Relaxed surfaces of SnTiO3BN (P3)

Miller indices refer to the conventional cell with roughly a = 5.0 Å, c = 19.5 Å. A slab's termination, or an adsorbate's site, needn't be the most stable one. Unless it was free, the lattice is the bulk crystal's, which may come from another functional.

A (0001) slab (4 B, 4 N, 12 O, 4 Sn and 4 Ti atoms), relaxed in r2SCAN with the first 10 atoms held:
28
Lattice="5.0354 0 0 -2.5177 4.3607 0 0 0 30.3141" pbc="T T F"
O 3.413 0.091 12.403
O 0.89 1.359 12.403
O 3.25 2.91 12.403
Ti 2.518 1.454 13.42
Ti 0 0 13.533
O 1.628 0.094 14.55
O 4.14 1.363 14.55
O 1.785 2.904 14.55
Sn 0 2.907 15.693
Sn 0 0 18.531
B 1.259 0.727 7.336
B 3.777 0.727 7.336
N 0 1.453 7.334
N 2.518 1.454 7.341
B 0 2.907 7.337
B 2.518 2.907 7.336
N -1.259 3.634 7.334
N 1.259 3.634 7.334
Sn 0 2.907 11.259
O 3.25 0.003 19.674
O 0.896 1.545 19.674
O 3.408 2.813 19.674
Ti 0 2.907 20.697
Ti 2.518 1.454 20.797
O -0.89 1.547 21.82
O 1.623 2.816 21.82
O -0.733 4.358 21.82
Sn 0 0 22.964
